Relaxed structures: amorphous Ge70Ta15Ti15 oxide

A learned potential made each cell by melting and quenching, and DFT then relaxed it at 0 K.

A cell of the glass, with its volume free (Ge23O66Ta4Ti5), relaxed in r2SCAN+rVV10:
98
Lattice="11.0634 0 0 0 11.0634 0 0 0 11.0634" pbc="T T T"
O 10.371 8.991 0.183
Ta 3.296 8.566 0.274
Ti 0.226 1.305 0.401
O 5.779 2.117 0.522
O 3.11 6.779 0.533
O 1.781 1.939 0.711
O 9.892 4.609 0.762
Ge 0.381 5.395 0.851
Ge 4.776 0.64 1.023
Ti 6.352 4.212 0.975
O 1.836 4.437 1.136
O 6.284 10.768 1.114
O 4.402 4.108 1.282
O 7.896 8.278 1.286
O 6.787 5.906 1.457
O 3.861 10.057 1.524
O 1.792 8.992 1.736
O 9.945 1.844 1.752
Ge 9.269 3.496 1.967
O 7.555 3.415 2.116
O 0.617 0.128 2.236
O 0.428 6.522 2.17
O 3.52 1.214 2.348
Ti 2.519 3.01 2.283
O 8.802 10.594 2.372
Ge 2.389 10.668 2.464
Ge 7.076 10.509 2.638
Ta 7.25 7.236 2.767
Ti 1.466 7.68 3.036
Ge 10.107 0.408 3.142
O 1.115 2.605 3.317
O 6.576 8.969 3.33
O 9.956 4.224 3.417
O 3.174 7.226 3.399
O 6.484 0.802 3.624
O 3.271 3.894 3.662
O 8.826 6.98 3.718
O 5.888 6.47 3.872
O 2.613 10.044 4.083
Ge 10.822 3.029 4.35
O 9.735 1.643 4.357
O 0.402 7.979 4.446
Ge 4.417 7.016 4.596
O 10.238 10.312 4.579
Ge 10.004 7.184 5.014
O 5.467 3.596 5.104
Ge 3.808 4.136 5.293
Ge 6.283 0.776 5.369
O 4.847 8.397 5.574
Ge 3.012 10.805 5.625
O 4.602 0.476 5.692
O 1.78 0.989 5.702
O 3.783 5.831 5.697
O 10.525 5.757 5.745
O 7.418 10.512 5.768
O 0.018 3.389 6.003
O 8.137 4.661 6.025
Ta 9.202 10.13 6.086
O 9.246 8.262 6.221
O 7.034 1.991 6.383
Ge 6.695 3.736 6.364
O 2.802 3.547 6.584
Ge 9.78 4.45 6.777
O 2.793 9.58 6.878
Ge 1.941 2.11 7.063
Ge 4.235 8.624 7.206
O 9.789 0.028 7.556
O 5.757 4.592 7.611
O 9.133 3.02 7.777
O 3.097 1.203 8.035
O 5.43 9.632 8.043
O 0.583 2.123 8.095
O 4.007 7.112 8.094
O 10.347 5.217 8.264
Ge 5.375 6.014 8.535
O 6.688 7.169 8.63
O 10.927 8.236 8.614
Ta 9.918 1.655 8.748
O 5.613 2.007 8.84
Ge 10.489 6.599 9.238
Ge 6.26 8.747 9.31
Ge 3.936 1.873 9.39
O 8.213 1.234 9.702
O 7.799 9.402 9.798
O 0.107 0.068 9.926
O 3.25 3.423 9.878
Ge 0.341 9.394 9.868
O 2.075 9.111 10.038
Ge 6.827 2.183 10.085
O 4.957 5.505 10.145
O 9.012 6.807 10.161
O 10.509 2.488 10.373
O 0.713 6.176 10.384
O 7.214 3.868 10.462
O 3.904 0.54 10.551
O 5.017 8.604 10.564
Ge 8.764 8.379 10.885
Ti 3.485 4.853 11.024

A cell of the glass, with its volume free (Ge22O67Ta6Ti4), relaxed in r2SCAN+rVV10:
99
Lattice="11.2144 0 0 0 11.2144 0 0 0 11.2144" pbc="T T T"
O 4.687 1.15 0.118
O 6.687 5.464 0.373
O 11.039 9.461 0.514
O 4.53 7.33 0.582
O 4.418 4.683 0.813
Ge 4.117 11.002 1.027
Ge 2.691 4.314 1.224
O 5.508 9.886 1.228
O 2.362 10.93 1.251
O 8.385 3.134 1.44
Ge 9.505 4.498 1.382
O 1.956 8.234 1.396
O 8.356 9.371 1.41
Ge 5.495 6.151 1.463
Ti 10.087 9.259 2.027
O 2.751 2.79 2.08
O 10.613 7.366 2.093
O 2.055 5.611 2.192
Ge 6.832 9.31 2.195
O 8.652 5.692 2.338
O 10.876 4.021 2.387
O 6.485 7.585 2.47
O 10.232 11.08 2.529
O 7.013 1.145 2.747
Ta 1.254 7.232 2.789
O 4.34 0.513 2.879
Ge 7.948 2.569 3.026
O 5.21 5.627 3.151
Ti 2.724 1.585 3.445
O 0.82 1.958 3.719
Ti 9.358 6.606 3.719
O 0.428 9.002 3.657
Ge 5.866 0.359 3.821
Ge 10.605 0.931 3.808
O 6.516 9.941 3.808
O 9.481 2.305 3.923
O 9.199 8.524 3.872
O 11.164 6.095 4.116
Ge 6.152 6.796 4.104
O 7.087 3.514 4.229
O 2.525 7.486 4.24
Ta 11.147 4.027 4.298
O 2.315 11.151 4.555
O 3.548 2.495 4.743
O 1.717 4.448 4.685
O 7.71 6.479 4.722
O 9.448 4.819 5.02
O 5.138 7.667 5.216
Ta 10.511 9.298 5.158
O 10.249 11.168 5.249
O 5.946 0.903 5.47
Ge 3.545 6.985 5.543
Ge 2.991 3.864 5.722
Ge 7.939 4.091 5.658
O 11.169 2.95 5.921
O 3.963 5.316 5.875
Ta 2.397 10.318 6.164
O 0.828 9.273 6.296
O 9.684 8.154 6.443
O 4.248 10.186 6.54
O 6.695 4.876 6.593
O 8.532 2.862 6.808
O 2.821 7.88 6.897
Ge 5.587 0.017 6.968
O 1.9 0.44 7.324
Ge 10.199 2.784 7.344
O 2.612 3.29 7.289
O 6.873 10.18 7.513
O 7.522 7.277 7.917
O 10.484 1.241 8.133
Ge 6.975 5.641 8.149
Ge 9.159 7.893 8.078
O 5.164 1.143 8.218
O 10.855 4.045 8.442
O 2.424 5.686 8.582
Ge 2.808 7.371 8.629
Ge 0.883 0.865 8.716
O 10.267 6.799 8.888
O 8.245 4.748 8.966
O 4.434 7.862 8.985
O 9.038 9.386 8.991
O 5.551 5.469 9.103
Ta 2.497 3.841 9.168
Ge 7.395 9.974 9.199
Ge 9.871 5.166 9.382
O 1.568 2.219 9.51
O 4.19 3.408 9.747
O 1.773 8.206 9.756
O 1.021 10.784 9.811
Ti 5.797 1.481 9.939
O 7.168 0.288 9.999
O 6.603 8.783 10.223
O 6.64 3.009 10.355
Ge 5.604 4.409 10.539
Ge 4.912 8.495 10.55
O 3.737 9.825 10.755
O 1.871 4.399 10.926
O 10.162 4.95 11.074
Ta 1.615 9.554 11.154

A cell of the glass, with its volume free (Ge23O68Ta4Ti6), relaxed in r2SCAN+rVV10:
101
Lattice="11.5038 0 0 0 11.5038 0 0 0 11.5038" pbc="T T T"
O 5.71 5.375 0.2
O 11.371 5.431 0.329
O 2.118 6.86 0.4
Ge 7.746 8.191 0.443
O 9.924 0.461 0.529
O 2.929 4.319 0.551
O 3.429 1.566 0.664
O 9.143 9.145 0.737
O 4.462 8.205 0.964
O 7.002 3.258 1.292
O 0.658 2.605 1.365
Ge 2.399 2.783 1.375
Ti 7.216 5.088 1.387
Ge 9.884 10.534 1.513
O 8.992 5.11 1.81
Ti 3.143 7.294 1.782
O 7.109 7.261 1.808
O 11.482 9.946 1.897
Ge 10.661 5.525 1.97
O 6.364 0.718 2.173
O 10.931 7.168 2.564
O 6.312 9.603 2.622
Ge 6.767 2.346 2.749
O 3.699 5.829 2.738
O 2.131 8.323 2.882
Ti 0.381 8.62 3.045
O 9.065 10.999 2.965
O 2.392 2.883 3.14
O 6.526 5.094 3.083
O 11.417 4.556 3.189
Ge 0.545 2.892 3.255
Ge 6.75 8.078 3.32
O 10.839 1.607 3.549
O 5.206 2.669 3.549
Ge 6.211 11.11 3.494
Ge 5.051 5.673 3.811
O 8.109 2.198 3.854
Ti 9.351 0.844 4.174
O 5.432 7.36 4.203
O 8.271 8.169 4.179
O 4.846 11.086 4.641
O 0.06 9.325 4.746
O 7.311 11.214 4.903
O 0.781 3.058 5.142
Ge 4.831 3.003 5.218
O 4.792 4.775 5.286
O 9.965 0.096 5.77
Ge 8.097 8.177 5.922
O 3.388 2.416 5.992
O 6.187 2.356 6.173
O 8.785 3.908 6.347
O 7.671 6.492 6.283
O 6.505 8.899 6.259
Ta 11.004 10.1 6.325
Ta 5.873 10.648 6.262
Ti 1.774 3.081 6.524
O 9.343 9.051 6.688
O 2.387 4.816 7.036
O 10.576 6.375 6.977
O 0.918 11.191 7.036
Ge 7.345 3.237 7.155
O 4.271 10.236 7.222
Ge 9.888 4.807 7.369
O 4.798 6.506 7.438
O 2.628 7.871 7.423
Ge 6.487 6.2 7.561
O 11.334 3.866 7.664
O 0.196 8.865 7.687
O 6.846 11.366 7.668
O 6.44 4.503 7.944
O 1.253 1.942 8.078
Ta 3.061 6.156 8.091
Ge 11.299 7.341 8.311
Ge 3.355 9.222 8.299
O 8.01 2.257 8.412
Ge 1.598 0.141 8.64
O 7.212 7.161 8.839
Ge 7.527 0.703 9.025
O 9.133 4.98 8.974
Ge 0.236 2.972 9.139
O 1.139 6.438 9.13
O 3.231 0.862 9.18
O 2.146 10.038 9.186
O 10.07 7.592 9.541
O 4.332 8.384 9.526
O 9.022 11.405 9.459
Ge 8.675 6.551 9.593
O 3.526 5.516 9.83
O 0.415 0.211 9.968
O 10.322 2.414 9.965
O 1.354 3.813 10.113
O 6.272 0.768 10.205
O 4.778 2.974 10.286
Ge 10.309 0.697 10.365
Ta 4.394 1.062 10.599
Ti 1.381 5.507 10.916
Ge 4.408 4.486 11.01
Ge 4.892 9.108 11.043
O 6.654 9.099 10.965
O 4.329 10.729 11.189
O 8.224 6.601 11.274

A cell of the glass, with its volume free (Ge23O69Ta6Ti4), relaxed in r2SCAN+rVV10:
102
Lattice="11.638 0 0 0 11.638 0 0 0 11.638" pbc="T T T"
O 3.738 10.178 0.006
O 11.604 1.36 0.329
Ge 5.057 4.284 0.314
O 10.959 4.369 0.271
O 8.943 6.164 0.25
O 8.301 8.746 0.461
Ge 4.201 7.229 0.609
Ta 7.379 7.159 0.633
O 6.704 10.563 0.727
O 5.275 1.091 0.799
O 5.503 8.42 0.811
O 1.338 10.69 0.842
O 5.404 5.93 0.915
Ge 10.472 5.881 1.001
Ge 11.323 11.347 0.959
O 0.035 7.123 1.124
Ta 11.386 2.922 1.391
O 1.561 3.616 1.421
O 2.727 6.87 1.402
O 9.488 11.275 1.435
O 4.345 3.538 1.694
O 9.533 2.423 1.784
Ge 6.002 0.028 1.973
O 7.443 6.691 2.535
Ta 1.313 7.717 2.486
Ge 9.013 0.979 2.593
Ge 2.849 3.414 2.561
O 11.43 0.183 2.725
O 10.074 5.41 2.663
O 7.3 0.767 2.843
O 0.233 9.186 2.967
O 5 10.746 3.009
O 2.757 1.746 3.105
O 2.868 8.733 3.105
O 11.626 3.012 3.337
Ta 8.857 6.338 3.778
O 3.022 4.572 3.867
O 1.067 6.513 3.871
Ti 3.652 10.051 4.033
Ge 0.225 10.652 3.976
O 9.595 7.88 4.055
O 1.987 10.956 4.084
O 9.459 1.199 4.288
Ge 2.285 1.133 4.676
Ge 10.923 2.104 4.653
Ge 2.11 5.569 4.964
O 0.521 0.907 5.1
O 3.762 0.274 5.291
O 8.765 5.299 5.392
O 10.84 10.283 5.356
O 3.975 9.218 5.585
O 2.494 2.496 5.787
O 3.23 6.638 5.795
O 10.657 3.122 6.026
O 1.165 8.538 6.038
O 1.233 4.819 6.261
O 5.769 1.888 6.437
Ge 2.847 8.212 6.456
Ge 11.249 9.142 6.616
Ti 9.457 4.282 6.727
Ge 4.517 0.718 6.805
O 10.072 7.882 6.821
Ti 2.057 3.461 7.205
O 8.166 3.205 7.377
O 5.221 10.893 7.415
Ge 7.051 1.933 7.643
O 6.97 8.722 7.711
O 7.707 0.31 7.814
O 3.652 4.091 7.77
O 10.344 5.331 7.928
O 3.408 1.276 8.014
O 3.013 8.663 8.139
Ge 9.65 6.921 8.239
O 11.348 9.964 8.19
O 5.157 6.413 8.296
O 7.988 6.426 8.283
Ta 6.703 10.422 8.489
O 1.213 2.572 8.641
O 2.304 6.083 8.95
Ge 6.555 7.348 8.86
Ge 3.943 5.332 8.955
O 6.228 2.246 9.166
Ge 2.198 1.286 9.274
Ge 2.44 7.738 9.514
O 10.226 7.782 9.68
O 5.8 9.013 9.734
O 1.623 11.268 9.666
Ge 11.246 9.228 9.783
O 8.276 10.191 9.766
O 5.774 11.39 10.093
O 1.156 8.573 10.345
O 4.089 4.512 10.512
O 6.753 6.785 10.541
O 3.805 7.506 10.578
O 2.946 1.353 10.918
Ta 6.434 1.551 10.922
O 10.615 10.292 11.118
O 8.082 0.857 11.192
Ge 5.413 9.889 11.227
Ge 2.449 11.291 11.271
Ti 8.563 10.5 11.451
O 6.491 3.374 11.61

A cell of the glass, with its volume free (Ge23O66Ta4Ti5), relaxed in r2SCAN+rVV10:
98
Lattice="11.0568 0 0 0 11.0568 0 0 0 11.0568" pbc="T T T"
O 9.767 5.899 0.226
Ge 0.355 5.127 0.277
O 4.057 6.677 0.447
O 0.358 9.125 0.44
Ti 6.559 4.38 0.578
O 7.054 0.316 0.76
Ti 2.579 0.722 1.278
O 9.461 2.21 1.318
O 9.187 8.059 1.295
O 0.764 0.513 1.392
O 2.722 2.525 1.53
O 5.11 3.943 1.523
O 7.91 4.473 1.748
Ti 8.597 6.141 1.849
O 2.805 9.733 1.848
O 0.651 4.531 1.872
Ge 1.263 8.897 1.912
Ge 3.503 6.803 2.097
O 4.409 0.428 2.189
Ge 10.358 1.015 2.213
O 1.817 7.26 2.226
Ge 6.177 0.366 2.287
O 9.116 10.821 2.394
Ge 3.703 3.605 2.482
O 6.924 6.879 2.51
Ge 9.442 9.142 2.702
O 3.297 5.27 2.913
O 9.872 6.089 3.031
O 5.991 9.824 3.049
O 4.498 7.904 3.059
O 0.068 9.087 3.198
O 6.622 1.576 3.421
Ta 3.922 9.97 3.637
O 2.41 0.317 3.663
O 10.864 1.52 3.812
Ta 0.441 5.044 3.754
Ta 6.505 7.97 3.924
O 8.264 8.697 3.932
O 4.08 2.823 4.015
O 1.657 3.704 4.248
O 2.545 8.981 4.538
Ge 1.038 0.649 4.73
O 1.16 6.459 4.719
O 6.359 4.024 4.952
O 10.157 4.453 4.963
O 4.709 0.227 5.091
Ta 5.758 2.249 5.081
O 5.045 8.897 5.216
O 6.759 6.728 5.335
Ge 2.222 7.577 5.532
O 0.134 10.434 5.501
Ti 2.793 2.974 5.619
O 1.723 1.589 6.032
O 3.655 6.8 6.137
Ge 6.661 5.214 6.216
O 7.052 1.589 6.346
O 4.443 2.477 6.401
Ge 5.07 10.161 6.466
Ge 9.8 4.594 6.652
O 2.571 4.326 6.804
O 9.586 8.621 6.773
O 1.374 8.17 6.914
Ge 0.118 9.383 6.866
O 8.085 4.531 6.954
O 6.702 10.043 7.11
O 10.759 3.341 7.364
O 5.405 5.131 7.434
Ge 3.692 5.529 7.359
Ge 7.597 0.454 7.538
O 10.333 6.025 7.518
O 9.323 0.393 7.599
O 3.905 10.403 7.776
Ge 9.33 7.377 7.972
O 7.629 7 8.139
O 0.426 10.009 8.471
O 3.04 5.891 8.942
Ge 10.394 0.176 9.038
Ge 10.906 3.025 9.065
O 5.121 7.617 9.071
O 7.019 0.69 9.212
O 0.531 1.445 9.173
O 9.845 8.091 9.466
Ge 3.55 10.236 9.532
Ge 6.745 7.339 9.629
O 9.263 2.941 9.671
O 2.694 8.721 9.781
Ge 3.595 7.234 9.902
O 0.822 4.009 10.104
O 7.424 8.858 10.259
Ge 6.681 10.421 10.343
O 9.334 0.191 10.415
O 2.819 0.424 10.527
O 5.008 10.062 10.49
O 6.92 2.858 10.821
O 6.907 6.034 10.769
O 1.011 6.674 10.814
Ti 8.474 1.861 10.879
Ge 10.531 7.672 10.989

A cell of the glass, with its volume free (Ge22O69Ta6Ti5), relaxed in r2SCAN+rVV10:
102
Lattice="11.5838 0 0 0 11.5838 0 0 0 11.5838" pbc="T T T"
Ge 6.812 2.244 0.041
O 4.236 8.693 0.009
Ge 9.313 6.466 0.216
Ge 3.123 7.417 0.392
Ge 5.49 11.092 0.658
O 8.287 2.828 0.765
O 6.279 1 1.161
O 3.31 4.116 1.35
Ge 1.543 4.144 1.386
O 6.367 7.758 1.512
O 9.545 6.198 1.889
O 0.477 5.345 1.974
O 2.53 7.231 2.005
O 1.29 2.604 2.171
O 5.008 10.3 2.174
Ge 8.785 2.44 2.398
O 9.162 0.747 2.547
O 10.118 3.482 2.755
O 7.667 9.985 2.836
O 3.544 0.841 2.858
Ti 10.592 5.215 3.1
Ta 6.245 8.662 3.205
Ti 2.418 2.078 3.499
O 7.428 2.651 3.53
Ge 2.862 7.761 3.633
O 4.627 7.72 3.664
O 2.744 9.596 3.82
O 10.352 9.741 3.814
Ta 8.931 10.954 3.835
Ta 4.063 10.882 3.925
O 5.689 4.94 4.004
O 8.545 5.091 4.284
O 10.282 7.032 4.3
O 7.398 7.665 4.259
O 3.409 3.286 4.426
O 1.226 7.619 4.448
Ge 7.146 4.064 4.496
O 2.914 6.004 4.515
O 0.122 4.89 4.597
O 5.554 9.982 4.565
O 1.346 1.219 4.686
Ge 4.154 4.795 4.813
O 10.129 0.599 5.038
Ge 8.691 6.742 4.961
Ti 11.134 8.662 5.129
Ge 1.183 5.973 5.416
O 7.828 10.982 5.38
O 3.842 0.308 5.577
Ta 0.134 0.427 5.861
O 0.499 10.195 5.896
O 6.869 3.642 6.173
O 9.808 8.718 6.296
O 1.876 4.811 6.635
O 4.517 4.961 6.589
O 8.434 6.565 6.641
O 0.375 7.146 6.662
Ge 7.338 10.636 7.023
Ge 4.448 0.571 7.196
O 0.006 1.408 7.463
O 7.35 8.974 7.51
O 5.708 11.032 7.514
O 4.964 2.197 7.576
Ti 5.742 3.821 7.553
O 3.092 7.179 7.582
Ge 8.83 8.007 7.705
Ge 3.057 5.401 7.788
O 8.401 0.156 7.897
Ge 1.409 7.562 8.03
O 3.15 0.293 8.364
O 1.105 9.081 8.747
O 6.613 4.716 8.845
O 9.771 9.093 8.845
O 11.376 3.863 8.989
O 3.821 4.448 9.035
O 1.404 6.053 9.038
O 8.717 6.796 9.036
Ge 11.334 2.109 9.053
Ge 8.487 0.657 9.558
O 9.746 1.851 9.678
Ge 7.341 6.033 9.736
O 0.963 1.337 10.001
O 7.045 1.566 10.022
Ge 0.32 5.112 10.082
O 6.138 7.274 10.09
Ta 2.768 0.636 10.183
Ge 9.449 9.38 10.535
Ti 1.003 9.326 10.587
O 3.263 2.382 10.72
O 8.803 10.998 10.729
O 10.793 6.178 10.848
O 4.364 0.062 11.045
Ta 3.916 4.124 11.08
O 1.97 10.735 11.077
O 1.48 4.332 11.177
O 8.016 5.415 11.234
O 3.859 6.03 11.234
O 1.629 7.757 11.16
O 10.994 9.537 11.333
O 5.678 3.588 11.408
O 6.519 9.972 11.355
O 8.674 8.115 11.495
Ge 5.975 8.308 11.479
